Relaxed surfaces of BaKNaCu4O8 (Fmm2)

Miller indices refer to the conventional cell with roughly a = 11.4 Å, b = 7.1 Å, c = 10.8 Å. A slab's termination, or an adsorbate's site, needn't be the most stable one. Unless it was free, the lattice is the bulk crystal's, which may come from another functional.

A (110) slab (4 Ba, 16 Cu, 4 K, 4 Na and 32 O atoms), relaxed in r2SCAN+U:
60
Lattice="6.7149 0 0 0 10.8134 0 0 0 26.2413" pbc="T T F"
O 1.29 1.22 8.085
O 1.299 6.638 8.102
O 1.211 3.924 8.246
O 1.2 9.347 8.238
K 5.756 5.71 8.547
Cu 2.394 2.577 8.6
Cu 2.37 5.283 8.646
Cu 2.341 7.999 8.64
Cu 2.361 10.673 8.626
Ba 5.808 2.349 8.681
Na 5.78 9.348 8.926
O 3.542 1.205 8.993
O 3.543 3.923 9.105
O 3.466 6.653 9.136
O 3.448 9.334 9.252
O 6.178 1.012 10.932
O 6.101 3.705 10.979
O 6.059 6.419 11.094
O 6.021 9.133 11.181
K 3.799 0.187 11.544
Cu 0.461 2.372 11.619
Na 3.802 3.899 11.553
Cu 0.436 5.059 11.62
Ba 3.755 7.662 11.61
Cu 0.406 7.773 11.704
Cu 0.437 10.475 11.684
O 1.517 3.721 12.242
O 1.501 6.409 12.199
O 1.477 1.025 12.287
O 1.487 9.12 12.323
O 4.205 3.713 13.918
O 4.191 1.003 14.042
O 4.214 6.432 13.954
O 4.175 9.128 13.999
Cu 5.285 2.366 14.537
Ba 1.936 2.255 14.631
Cu 5.255 5.068 14.557
Cu 5.23 7.778 14.622
Cu 5.255 10.466 14.621
K 1.893 5.593 14.697
Na 1.889 9.306 14.688
O 6.347 1.012 15.148
O 6.386 3.726 15.06
O 6.229 6.419 15.309
O 6.306 9.111 15.263
O 2.243 3.927 16.99
O 2.225 1.246 17.105
O 2.148 9.33 17.137
O 2.15 6.611 17.248
Na 6.627 3.942 17.315
Cu 3.35 2.592 17.601
Cu 3.33 5.266 17.615
Ba 6.598 7.756 17.561
Cu 3.297 7.984 17.641
Cu 3.322 10.69 17.595
K 6.65 0.303 17.694
O 4.492 3.941 18.003
O 4.481 9.331 17.996
O 4.393 1.231 18.139
O 4.402 6.627 18.157

A (103) slab (7 Ba, 28 Cu, 7 K, 7 Na and 56 O atoms), relaxed in r2SCAN+U with the first 39 atoms held:
105
Lattice="7.1385 0 0 0 17.8993 0 0 0 27.9477" pbc="T T F"
K 3.569 5.362 11.803
Na 3.569 11.302 11.885
Ba 3.569 17.203 12.092
O 1.734 3.525 12.188
O 5.405 3.525 12.188
Cu 1.785 8.205 12.246
Cu 5.354 8.205 12.246
O 1.759 12.852 12.305
O 5.379 12.852 12.305
Cu 1.785 1.963 13.116
Cu 5.354 1.963 13.116
O 1.81 15.216 13.054
O 5.328 15.216 13.054
O 1.734 6.642 13.176
O 5.405 6.642 13.176
K 0 10.784 13.521
Na 0 16.724 13.603
Ba 0 4.726 13.81
O 1.835 8.947 13.906
O 5.303 8.947 13.906
O 1.81 0.375 14.023
O 5.328 0.375 14.023
Cu 1.785 13.627 13.964
Cu 5.354 13.627 13.964
O 1.759 2.738 14.772
O 5.379 2.738 14.772
Cu 1.785 7.385 14.834
Cu 5.354 7.385 14.834
O 1.835 12.064 14.894
O 5.303 12.064 14.894
K 3.569 16.206 15.239
Na 3.569 4.247 15.322
Ba 3.569 10.148 15.529
O 1.734 14.369 15.624
O 5.405 14.369 15.624
Cu 1.785 1.15 15.682
Cu 5.354 1.15 15.682
O 1.759 5.797 15.741
O 5.379 5.797 15.741
K 3.567 12.341 8.141
O 3.569 8.515 8.535
O 3.568 16.685 8.638
Na 3.569 1.094 8.712
Ba 3.57 6.115 8.842
O 1.403 2.156 8.857
O 5.735 2.156 8.857
Cu 0 3.378 8.953
O 1.986 10.644 8.991
O 5.148 10.646 8.994
Cu 2.4 15.382 9.126
Cu 4.736 15.382 9.126
O 1.387 4.453 9.614
O 5.751 4.452 9.614
O 1.721 13.803 9.679
O 5.415 13.803 9.679
K 0 0.065 9.849
Cu 2.267 9.096 9.764
Cu 4.87 9.097 9.765
Ba -0.001 11.714 10.202
Cu 1.726 2.852 10.521
Cu 5.413 2.852 10.521
Na 0 6.175 10.487
O 1.992 7.422 10.569
O 5.147 7.422 10.568
O 1.602 16.079 10.634
O 5.535 16.079 10.633
O 1.901 1.267 11.404
O 5.237 1.267 11.404
O 1.672 9.784 11.368
O 5.466 9.784 11.368
Cu 1.684 14.444 11.417
Cu 5.453 14.444 11.417
O 1.906 8.157 16.482
O 5.232 8.157 16.482
Cu 1.869 12.812 16.539
Cu 5.269 12.812 16.539
O 1.595 17.509 16.581
O 5.544 17.509 16.581
K 0 3.529 16.933
O 2.03 1.912 17.323
O 5.109 1.912 17.323
Cu 1.75 6.595 17.4
Cu 5.389 6.595 17.4
O 1.948 11.2 17.456
O 5.191 11.2 17.456
Ba 0 15.615 17.564
Na 0 9.19 17.768
Cu 2.287 0.275 18.149
Cu 4.852 0.276 18.149
O 1.838 13.559 18.224
O 5.3 13.559 18.224
O 1.425 5.107 18.446
O 5.714 5.107 18.445
Ba 3.569 3.425 18.808
K 3.569 8.954 18.907
Cu 1.173 12.035 18.888
Cu 5.966 12.035 18.887
Na 3.569 14.922 18.917
O 2.093 16.601 18.897
O 5.045 16.601 18.897
Cu 0 6.204 18.986
O 1.346 7.456 18.952
O 5.792 7.456 18.952
O 3.569 0.914 19.336
O 0 10.846 19.535

A (115) slab (6 Ba, 24 Cu, 6 K, 6 Na and 48 O atoms), relaxed in r2SCAN+U with the first 35 atoms held:
90
Lattice="6.7149 0 0 2.7711 16.0542 0 0 0 27.6657" pbc="T T F"
Cu 7.152 5.613 11.561
O 7.998 9.482 11.62
K 3.794 5.76 11.973
O 3.385 8.353 12.024
O 2.294 0.066 12.115
Cu 4.231 12.221 12.082
O 7.192 14.92 12.544
Cu 5.255 2.767 12.58
O 6.154 6.717 12.61
Ba 5.692 9.316 12.937
O 1.434 5.425 13.071
Cu 2.334 9.374 13.1
O 3.195 13.315 13.118
Na 7.589 12.697 13.411
O 5.268 12.033 13.577
Cu 6.129 15.974 13.598
O 4.203 3.789 13.657
K 6.715 0.067 14.009
O 6.306 2.659 14.061
Cu 7.152 6.528 14.118
O 7.986 10.427 14.151
O 2.36 1.023 14.646
O 3.398 9.227 14.58
Cu 4.231 13.128 14.616
Ba 1.897 3.623 14.973
Cu 5.255 3.681 15.136
O 7.126 15.786 15.108
O 6.115 7.621 15.155
Na 3.794 7.003 15.448
O 1.473 6.34 15.613
Cu 2.334 10.281 15.634
O 3.18 14.15 15.693
K 5.692 10.428 16.045
O 5.283 13.02 16.097
Cu 3.357 0.834 16.154
K 1.358 1.446 7.732
O 1.458 4.022 7.791
O 3.408 10.746 7.913
O 4.627 10.019 8.169
Cu 2.981 8.846 8.331
O 3.853 1.904 8.747
Ba 3.64 4.674 8.876
Cu 4.151 0.078 8.976
O 5.908 0.631 8.975
Cu 7.204 4.742 9.043
O 7.983 8.727 9.085
O 3.457 7.414 9.454
Na 5.868 7.878 9.473
O 5.214 15.736 9.528
Cu 4.196 11.241 9.58
K 7.59 11.479 9.712
O 7.278 14.491 9.752
Cu 5.176 1.947 10.032
O 6.022 5.685 10.092
O 1.57 4.571 10.57
Cu 2.302 8.402 10.563
O 3.218 12.435 10.569
Ba 2.888 15.039 10.852
O 5.311 11.172 11.031
Cu 6.158 15.188 11.029
O 4.232 3.075 11.093
Na 1.972 2.27 11.241
O 6.323 1.773 11.453
O 4.164 4.797 16.104
O 6.22 3.479 16.702
Cu 6.927 7.088 16.69
O 8.038 11.4 16.659
O 2.423 2.1 17.117
Ba 7.506 14.023 17.148
Cu 4.15 13.928 17.203
O 3.23 10.038 17.289
O 4.407 0.584 17.629
Na 6.646 1.087 17.649
Cu 4.833 4.181 17.662
O 5.66 7.91 17.713
Cu 8.339 10.39 18.121
O 7.767 6.825 18.321
O 2.961 14.777 18.285
Cu 2.972 1.08 18.634
O 6.576 10.277 18.673
Na 4.714 11.533 18.747
O 5.212 13.742 18.692
Ba 3.49 7.452 18.841
Cu 7.042 8.499 18.751
K 1.161 3.792 18.932
O 3.854 4.706 19.14
Cu 4.478 15.329 19.299
O 1.41 1.059 19.514
O 5.01 3.97 19.469
O 1.85 9.201 19.502

A (313) slab (10 Ba, 40 Cu, 10 K, 10 Na and 80 O atoms), relaxed in r2SCAN+U with the first 50 atoms held:
150
Lattice="11.9953 0 0 4.874 14.919 0 0 0 28.0667" pbc="T T F"
O 6.525 3.752 11.843
O 8.962 11.212 11.843
O 9.711 0.821 12.22
O 12.148 8.281 12.22
Cu 10.295 2.552 12.344
Cu 12.732 10.011 12.344
O 10.953 4.244 12.468
O 13.39 11.703 12.468
O 2.144 1.358 12.807
O 4.581 8.818 12.807
Cu 2.71 3.079 12.965
Cu 5.147 10.538 12.965
O 3.293 4.808 13.087
O 5.73 12.268 13.087
O 6.479 1.877 13.464
O 8.916 9.336 13.464
Cu 7.109 3.593 13.57
Cu 9.546 11.052 13.57
O 7.676 5.314 13.73
O 10.113 12.774 13.73
K 0.09 0.115 13.868
Na 8.126 0.165 13.926
K 2.527 7.575 13.868
Na 10.563 7.624 13.926
Ba 4.225 0.29 14.074
O 10.862 2.429 14.068
Ba 6.662 7.75 14.074
O 13.299 9.888 14.068
Cu 11.519 4.12 14.192
Cu 13.956 11.579 14.192
O 12.148 5.834 14.296
O 14.585 13.294 14.296
O 3.338 2.903 14.673
O 5.775 10.362 14.673
Cu 3.923 4.633 14.797
Cu 6.36 12.093 14.797
O 4.581 6.325 14.922
O 7.018 13.785 14.922
O 7.767 3.44 15.26
O 10.204 10.9 15.26
Cu 8.333 5.161 15.418
Cu 10.77 12.62 15.418
O 8.916 6.89 15.54
O 11.353 14.349 15.54
O 12.102 3.959 15.918
O 14.539 11.418 15.918
Cu 12.732 5.674 16.024
Cu 15.169 13.134 16.024
O 13.299 7.396 16.183
O 15.736 14.855 16.183
O 7.86 12.191 7.897
O 6.57 8.024 8.22
Cu 8.275 13.813 8.244
O 3.898 0.62 8.302
Cu 5.43 6.683 8.529
O 9.711 5.05 8.624
O 12.122 12.578 8.637
K 3.107 3.082 8.735
K 5.671 10.714 8.672
Cu 10.248 6.689 8.834
O 10.751 8.449 8.839
O 8.277 1.053 8.87
Cu 12.668 14.2 8.857
O 3.958 5.708 8.961
Ba 9.822 10.958 8.99
Na 11.08 3.26 9.164
Ba 7.468 3.591 9.165
Na 13.542 10.772 9.159
O 4.624 13.287 9.17
Cu 3.34 7.395 9.259
O 0.776 1.73 9.436
Cu 5.22 14.871 9.367
O 3.179 9.196 9.452
O 6.703 6.095 9.788
Cu 4.666 0.488 9.94
Cu 7.252 7.863 9.892
O 8.955 13.665 9.9
O 5.303 2.209 10.019
O 7.777 9.607 10.02
O 11.064 6.641 10.432
Cu 11.477 8.413 10.531
O 13.349 14.167 10.512
Cu 8.991 0.978 10.558
O 9.521 2.721 10.677
O 11.967 10.162 10.668
Cu 1.46 1.553 11.132
O 3.126 7.309 11.147
O 5.771 14.736 11.077
Cu 3.816 9.012 11.166
O 2.064 3.262 11.261
Na 4.837 5.414 11.294
O 4.525 10.682 11.254
Na 7.292 12.821 11.392
K 11.252 12.853 11.415
K 8.898 5.46 11.469
O 5.313 0.348 11.631
O 7.8 7.776 11.632
Ba 15.511 13.077 11.583
Cu 5.904 2.05 11.736
Ba 13.093 5.685 11.695
Cu 8.363 9.492 11.735
K 5.624 2.232 16.37
K 8.115 9.726 16.431
Na 4.282 9.885 16.398
Na 1.788 2.366 16.462
Ba 9.831 2.384 16.579
O 4.461 4.533 16.558
Cu 5.182 6.196 16.632
Ba 12.318 9.925 16.594
O 6.829 11.966 16.552
Cu 7.662 13.573 16.619
O 3.581 0.305 16.725
O 5.767 7.921 16.654
O 9.085 4.977 17.078
O 11.466 12.459 17.11
Cu 9.589 6.714 17.221
O 7.663 0.994 17.285
O 10.204 8.409 17.262
Cu 11.946 14.205 17.25
O 13.445 5.528 17.723
O 15.793 12.944 17.721
Cu 14.034 7.261 17.82
O 14.596 9.001 17.839
Cu 16.245 14.697 17.928
O 11.802 1.554 18.206
O 3.069 2.156 18.445
O 5.821 6.053 18.368
Cu 6.203 7.868 18.423
O 8.184 13.383 18.366
Cu 3.241 0.278 18.537
O 6.689 9.481 18.713
K 11.399 4.319 18.948
Na 7.795 4.833 18.877
Na 10.124 12.167 18.88
Cu 7.987 1.054 19.036
Ba 3.593 4.733 19.048
O 10.039 6.666 18.997
Cu 10.54 8.428 19.012
O 12.354 14.224 19.039
Ba 5.868 11.941 19.135
O 8.532 2.678 19.192
O 11.129 10.04 19.163
K 13.765 11.995 19.2
O 2.016 2.598 19.353
O 2.861 7.146 19.45
Cu 1.043 1.014 19.479
Cu 3.328 8.91 19.495
O 4.93 14.442 19.58
O 3.792 10.499 19.918
O 2.528 0.234 20.198

A (203) slab (7 Ba, 28 Cu, 7 K, 7 Na and 56 O atoms), relaxed in r2SCAN+U with the first 39 atoms held:
105
Lattice="7.1385 0 0 -3.5692 20.2011 0 0 0 26.4561" pbc="T T F"
K 0 7.592 11.314
Na 3.569 0.812 11.386
O -1.835 16.177 11.445
O 1.835 16.177 11.445
Ba 3.569 14.163 11.57
Cu 1.785 3.97 11.716
Cu 5.354 3.97 11.716
O -1.81 11.996 11.993
O 1.81 11.996 11.993
O 1.759 2.203 12.188
O 5.379 2.203 12.188
Cu -1.785 10.228 12.467
Cu 1.785 10.228 12.467
O -1.734 18.22 12.739
O 1.734 18.22 12.739
K 3.569 20.094 12.836
Na 0 13.315 12.909
O 1.835 8.479 12.967
O 5.303 8.479 12.967
Ba 3.569 6.465 13.092
Cu -1.785 16.473 13.238
Cu 1.785 16.473 13.238
O 1.81 4.297 13.515
O 5.328 4.297 13.515
O -1.81 14.706 13.71
O 1.81 14.706 13.71
Cu 1.785 2.529 13.989
Cu 5.354 2.529 13.989
O -1.734 10.522 14.262
O 1.734 10.522 14.262
Na 0 5.616 14.431
K 3.569 12.396 14.358
O 1.835 0.781 14.489
O 5.303 0.781 14.489
Ba 0 18.967 14.614
Cu 1.785 8.774 14.76
Cu 5.354 8.774 14.76
O -1.759 16.8 15.037
O 1.759 16.8 15.037
K 3.569 2.684 8.146
O 1.814 0.793 8.227
O 5.324 0.793 8.227
O 2.185 11.041 8.459
O 4.956 11.041 8.458
Ba 0 9.25 8.553
Cu 3.57 12.251 8.689
Cu -1.658 19.389 8.782
Cu 1.658 19.389 8.782
O 5.439 7.25 8.932
O 1.7 7.251 8.933
Na 3.57 16.438 8.989
O -1.697 17.603 9.155
O 1.698 17.603 9.155
Na 3.569 8.846 9.421
O -2.22 13.261 9.474
O 2.221 13.261 9.474
K 0 15.362 9.526
Cu 1.75 5.638 9.552
Cu 5.388 5.638 9.551
Ba 0 1.762 9.884
O 1.758 3.828 9.859
O 5.38 3.827 9.859
Cu -1.818 11.588 10.173
Cu 1.82 11.588 10.173
O -1.766 19.7 10.552
O 1.766 19.7 10.552
O -1.639 9.862 10.686
O 1.639 9.862 10.686
Cu -1.738 17.919 10.963
Cu 1.738 17.919 10.963
O 1.784 5.739 11.339
O 5.354 5.739 11.339
O 1.798 6.984 15.16
O 5.34 6.984 15.16
Cu -1.731 15.05 15.508
Cu 1.731 15.05 15.508
O 1.73 2.816 15.791
O 5.407 2.816 15.791
O -1.659 13.293 15.933
O 1.66 13.293 15.934
K 3.568 4.627 16.148
Na 3.569 17.661 16.181
Cu 1.715 1.046 16.278
Cu 5.422 1.046 16.278
Ba 0 11.116 16.476
O 1.774 9.042 16.577
O 5.365 9.041 16.577
O -2.143 19.47 16.718
O 2.141 19.47 16.718
Cu 1.679 7.261 16.934
Cu 5.457 7.261 16.934
O -1.823 15.356 17.302
O 1.823 15.357 17.302
Cu -0.001 0.106 17.617
O 1.625 5.693 17.578
O 5.508 5.693 17.579
Na 3.569 10.419 17.588
Cu -1.934 13.587 17.672
Cu 1.934 13.588 17.673
K 0 17.226 17.726
Ba -0.002 3.653 17.76
O 1.317 1.303 18.029
O 5.82 1.303 18.029
O -1.92 11.956 18.157
O 1.92 11.957 18.158

A (315) slab (6 Ba, 24 Cu, 6 K, 6 Na and 48 O atoms), relaxed in r2SCAN+U with the first 34 atoms held:
90
Lattice="10.6085 0 0 -4.1558 11.3901 0 0 0 26.5071" pbc="T T F"
O 4.227 0.729 11.34
Cu -0.585 6.24 11.255
Na 8.98 2.761 11.533
O 3.122 4.889 11.591
Cu 3.848 10.697 11.7
O 8.657 5.146 11.784
K 5.703 4.921 12.067
O -3.024 9.348 12.064
Cu 1.817 3.761 12.164
O 2.542 9.569 12.274
O 5.592 2.339 12.525
Cu 6.25 8.218 12.608
O 0.484 2.631 12.706
Ba 2.229 7.009 12.927
O -0.589 6.834 12.985
Cu 4.218 1.282 13.072
O 4.875 7.16 13.157
Na -0.981 9.193 13.35
O 3.77 11.321 13.407
Cu -1.957 5.739 13.516
O 2.851 0.188 13.601
O 1.779 4.39 13.881
K 6.351 11.353 13.883
Cu 2.464 10.193 13.98
O 7.345 4.611 14.091
O 6.24 8.771 14.342
Cu 0.445 3.26 14.425
O 1.132 9.063 14.522
Ba 7.032 2.051 14.744
O 4.215 1.875 14.802
Cu 4.866 7.713 14.889
O 9.679 2.202 14.974
Na 3.822 4.235 15.167
O -2.035 6.362 15.224
O 8.162 3.411 7.929
Na 4.046 2.071 7.969
O 0.264 8.655 7.989
O 3.015 3.961 8.138
K 0.261 3.414 8.246
Cu -1.502 8.707 8.275
O 7.427 8.157 8.596
Cu 7.103 2.299 8.667
O -0.008 0.849 8.894
Cu 0.138 7.113 8.906
O 5.742 1.175 9.085
Ba 7.216 5.521 9.171
O 4.553 5.438 9.394
O -0.652 5.628 9.531
Cu 5.199 11.254 9.509
Na 4.345 7.751 9.719
O -1.751 9.85 9.7
Cu 3.14 4.392 9.847
K 1.152 10.047 10.008
O 3.936 10.043 9.987
O 6.965 2.934 10.342
Cu -3.079 8.756 10.33
O 1.847 3.194 10.422
O 0.774 7.31 10.644
Cu 5.609 1.785 10.816
O 6.297 7.563 10.909
Ba 1.591 0.638 11.017
O 9.346 0.45 11.209
Cu 2.928 0.729 15.363
O 3.529 6.552 15.385
K 0.502 6.192 15.725
O 2.363 10.885 15.659
Cu 7.237 5.268 15.766
O -2.324 10.821 15.94
O 0.583 3.605 16.229
O 5.902 4.105 16.234
Cu 1.207 9.64 16.271
O 4.854 8.255 16.635
Cu -0.64 2.27 16.762
Ba -2.996 8.465 16.785
O 0.086 8.402 17.027
O 2.742 1.427 17.051
O 8.417 1.464 17.058
Cu 3.525 7.148 17.167
Na 4.206 10.551 17.191
Cu 1.176 0.448 17.327
O 7.037 5.923 17.459
O 6.424 10.597 17.692
K 5.39 1.256 17.85
Cu 5.741 4.752 17.895
O 2.077 6.401 17.985
O 1.695 9.929 18.027
Cu 1.547 8.136 18.151
O 0.272 1.755 18.295
Ba 2.025 3.643 18.354
O 4.547 3.755 18.612

A (001) slab (4 Ba, 16 Cu, 4 K, 4 Na and 32 O atoms), relaxed in r2SCAN+U with the first 24 atoms held:
60
Lattice="6.7149 0 0 -0.8739 12.0931 0 0 0 26.6134" pbc="T T F"
Na 0 0 12.028
O 4.394 0.68 11.96
O 0.397 2.386 11.96
O 2.524 3.661 11.96
O 5.241 5.366 11.96
Na 2.921 6.047 12.028
O 0.6 6.727 11.96
O 3.317 8.432 11.96
O 5.444 9.707 11.96
O 1.447 11.413 11.96
Cu 3.357 0 13.307
Cu 1.46 3.023 13.307
Cu -0.437 6.047 13.307
Cu 4.381 9.07 13.307
K 4.818 3.023 13.744
K 1.023 9.07 13.744
O 4.409 0.6 14.665
O 0.463 2.338 14.665
O 2.458 3.709 14.665
O 5.227 5.447 14.665
O 0.614 6.646 14.665
O 3.383 8.384 14.665
O 5.378 9.756 14.665
O 1.432 11.493 14.665
K 3.644 6.373 8.393
K 5.117 11.765 8.387
Cu 2.155 1.625 8.887
Cu 0.764 4.424 8.89
O 0.425 2.463 9.13
O 2.491 3.596 9.132
O 3.889 1.035 9.172
O 5.748 5.011 9.172
O 3.243 8.699 9.275
O 5.519 9.443 9.276
O 1.176 6.153 9.469
O 0.865 11.986 9.471
Ba 1.022 9.056 10.318
Ba 4.816 3.031 10.533
Cu 3.155 0.169 10.616
Cu 1.46 3.024 10.642
Cu -0.237 5.877 10.626
Cu 4.38 9.07 10.595
Ba 5.837 12.018 15.904
Cu 1.549 2.933 16.011
Ba 2.831 6.008 16.031
Cu 6.249 6.153 16.004
Cu 4.464 9.02 16.005
Cu 2.477 12.076 16.006
O 0.544 2.144 17.347
O 2.843 3.386 17.252
O 0.454 7.089 17.301
O 5.763 9.437 17.283
O 5.105 5.837 17.403
O 3.669 8.161 17.416
Na 5.255 3.545 17.575
Na 1.486 9.086 17.622
Cu 5.442 7.647 17.668
O 1.73 11.69 17.703
O 3.805 0.395 17.808
Cu 2.273 1.727 17.977

A (313) slab (5 Ba, 20 Cu, 5 K, 5 Na and 40 O atoms), relaxed in r2SCAN+U with the first 25 atoms held:
75
Lattice="7.8475 0 0 -3.7251 11.4023 0 0 0 27.7284" pbc="T T F"
Cu 4.079 4.971 11.738
O 2.254 5.037 11.843
O 4.051 8.976 12.22
Cu 2.225 8.994 12.344
O 0.412 9.093 12.468
O 5.891 1.616 12.807
Cu 4.079 1.62 12.965
O 2.254 1.637 13.087
O 4.051 5.576 13.464
Cu 2.225 5.642 13.57
O 0.412 5.646 13.73
K 7.71 0.05 13.868
Na 5.167 7.673 13.926
Ba 6.259 3.926 14.074
O 2.165 9.571 14.068
Cu 0.354 9.67 14.192
O -1.471 9.735 14.296
O 4.051 2.272 14.673
Cu 2.225 2.29 14.797
O 0.412 2.39 14.922
O 2.165 6.314 15.26
Cu 0.354 6.318 15.418
O -1.471 6.336 15.54
O 0.326 10.275 15.918
Cu -1.5 10.341 16.024
O 1.671 3.652 7.895
Cu 0.002 3.515 8.263
O 6.064 3.413 8.356
K 3.73 1.998 8.612
O -0.012 7.597 8.639
Cu -1.722 7.633 8.865
O 4.303 7.556 8.862
Ba 2.223 5.886 8.99
Na 1.234 9.512 9.15
O 1.624 0.236 9.167
O 5.964 0.178 9.447
Cu -0.07 0.314 9.369
O -0.053 4.231 9.909
Cu 5.953 4.217 9.974
O 4.13 4.306 10.052
O -1.914 8.267 10.521
Cu 4.121 8.243 10.556
O 2.305 8.23 10.67
O -0.098 0.894 11.069
Cu 5.918 0.92 11.123
O 4.114 0.994 11.257
Na 1.305 2.917 11.326
K -0.013 6.689 11.408
O 5.883 4.928 11.648
Ba -1.566 10.663 11.568
O -3.307 10.284 16.176
Na 5.035 0.972 16.344
K 3.937 4.683 16.391
O 2.171 2.796 16.559
Ba 2.464 8.619 16.581
Cu 0.373 2.959 16.652
O 6.389 3.006 16.685
O 0.288 7.043 17.102
Cu -1.521 6.971 17.241
O 4.521 7.043 17.267
O -1.569 11.034 17.719
Cu -3.39 11.097 17.792
O 2.624 11.087 17.82
Cu 6.319 3.469 18.421
O 0.301 3.628 18.376
O 4.634 3.462 18.712
Na 1.025 5.832 18.816
Cu 4.37 7.334 19.016
O -1.658 7.352 19.029
Ba 2.563 1.872 19.077
K 0.062 9.365 19.119
O 2.658 7.448 19.157
Cu 6.222 0.435 19.448
O 0.184 0.562 19.393
O 4.558 0.369 19.855

A (013) slab (7 Ba, 28 Cu, 7 K, 7 Na and 56 O atoms), relaxed in r2SCAN+U with the first 43 atoms held:
105
Lattice="11.3755 0 0 0 11.9953 0 0 0 27.0615" pbc="T T F"
K 0 0.09 11.497
O 1.635 2.144 11.492
O 4.053 2.053 11.538
O 7.322 2.053 11.538
O 9.741 2.144 11.492
Na 0 8.126 11.574
Ba 0 4.225 11.768
Cu 2.844 10.295 11.912
Cu 8.532 10.295 11.912
O 1.604 6.479 12.329
O 4.084 6.525 12.306
O 7.292 6.525 12.306
O 9.771 6.479 12.329
Cu 2.844 2.71 12.726
Cu 8.532 2.71 12.726
K 5.688 8.899 13.106
O 1.635 10.862 13.147
O 9.741 10.862 13.147
O 4.053 10.953 13.101
O 7.322 10.953 13.101
Na 5.688 4.939 13.183
Ba 5.688 1.039 13.377
Cu 2.844 7.109 13.52
Cu 8.532 7.109 13.52
O 1.604 3.338 13.915
O 4.084 3.293 13.938
O 7.292 3.293 13.938
O 9.771 3.338 13.915
Cu 2.844 11.519 14.335
Cu 8.532 11.519 14.335
K 0 5.713 14.715
O 1.635 7.767 14.71
O 9.741 7.767 14.71
Na 0 1.753 14.792
O 4.053 7.676 14.756
O 7.322 7.676 14.756
Ba 0 9.848 14.985
Cu 2.844 3.923 15.129
Cu 8.532 3.923 15.129
O 1.604 0.107 15.547
O 9.771 0.107 15.547
O 4.084 0.152 15.524
O 7.292 0.152 15.524
Cu 8.506 0.999 8.221
K 10.944 6.606 8.245
O 9.679 11.596 8.277
Ba 0.615 10.732 8.447
O 7.314 11.621 8.4
O 3.946 8.022 8.496
O 1.535 8.118 8.563
O 7.388 2.444 8.744
O 9.684 2.497 8.751
Cu 2.727 6.704 8.861
Na 0.571 2.633 8.98
Cu 8.504 4.085 9.026
O 1.534 0.725 9.238
O 4.089 0.911 9.199
Cu 8.522 10.68 9.391
K 5.187 3.328 9.593
Cu 2.824 8.952 9.599
O 3.974 5.663 9.702
O 7.324 5.34 9.786
O 1.544 5.576 9.761
Na 5.508 11.338 9.803
O 9.743 5.195 9.887
Cu 8.515 2.15 10.22
Ba 5.854 7.498 10.172
Cu 2.837 1.372 10.325
O 9.768 9.936 10.54
O 7.317 9.92 10.56
O 4.086 9.638 10.712
O 1.598 9.719 10.706
Cu 2.819 5.935 11.101
Cu 8.528 5.877 11.088
Cu 2.848 8.373 15.939
Cu 8.527 8.377 15.931
O 1.592 4.351 16.399
O 9.771 4.402 16.382
O 4.035 4.485 16.374
O 7.334 4.452 16.384
Ba 5.673 6.617 16.617
Cu 2.809 0.746 16.707
Cu 8.546 0.629 16.812
K 5.634 2.456 16.782
Na 6.098 10.732 17.062
O 1.602 8.776 17.236
O 9.765 8.778 17.235
Na 11.372 7.249 17.334
O 4.005 8.634 17.322
O 7.358 8.662 17.302
Cu 2.788 5.208 17.494
Cu 8.567 5.225 17.489
O 7.162 0.724 18.043
O 9.912 1.334 18.009
O 1.968 1.436 18.182
Ba 11.356 3.708 18.242
Cu 2.741 7.562 18.156
Cu 8.615 7.581 18.152
K 0.09 11.15 18.159
O 3.367 1.522 18.264
O 1.538 6.14 18.439
O 9.809 6.159 18.435
O 3.904 6.216 18.508
O 7.451 6.231 18.505
Cu 8.465 1.375 19.129

A (113) slab (4 Ba, 16 Cu, 4 K, 4 Na and 32 O atoms), relaxed in r2SCAN+U with the first 24 atoms held:
60
Lattice="6.7149 0 0 -1.0233 10.5591 0 0 0 27.5316" pbc="T T F"
O 6.306 2.656 11.753
Cu 2.334 10.437 11.827
O -0.6 7.735 11.869
K 0 0.102 12.202
Na 3.794 7.186 12.276
Ba 1.897 3.777 12.463
O 2.36 1.163 12.643
Cu 5.255 3.865 12.611
O 1.473 6.566 12.566
O 3.332 10.544 13.345
O 4.191 5.101 13.439
Cu 0.437 7.841 13.375
O 6.318 4.006 14.092
Cu 3.357 1.269 14.159
O -0.614 9.051 14.235
O 1.488 8.021 14.849
Cu 5.255 5.244 14.923
O 2.321 2.542 14.965
K 1.897 5.467 15.298
Na 0 1.992 15.372
Ba 3.794 9.142 15.559
O 4.394 1.373 15.662
O 4.257 6.528 15.739
Cu 0.437 9.231 15.707
O 1.951 8.541 7.889
Cu 6.214 2.748 8.197
O 1.143 3.496 8.184
O 3.189 8.009 8.279
O 4.445 2.515 8.67
K 3.709 5.089 8.799
Cu 0.379 4.941 8.89
Na 2.262 1.783 9.184
O 6.466 1.237 9.444
Ba 5.735 9.011 9.398
O -0.572 6.411 9.504
Cu 2.432 9.063 9.564
O 1.607 5.377 10.246
Cu 5.27 2.391 10.299
O 1.259 10.226 10.326
Cu 0.464 6.516 11.035
O 3.496 9.232 11.019
O 4.18 3.606 11.138
O 0.438 0.001 16.394
Cu 3.321 2.591 16.482
O 6.184 5.246 16.499
O 2.133 3.721 17.243
O 1.445 9.365 17.222
Cu 5.224 6.58 17.282
O 4.297 2.83 18.032
O 4.278 7.956 18.107
Cu 0.133 10.38 18.081
Ba -0.021 3.723 18.724
Cu 3.159 4.108 18.665
O -0.409 6.668 18.741
K 4.342 0.275 18.804
O 0.14 1.114 18.771
Na 1.898 7.402 18.753
Cu 5.789 8.413 19.027
O 2.154 5.183 19.513
O 0.427 9.405 19.646
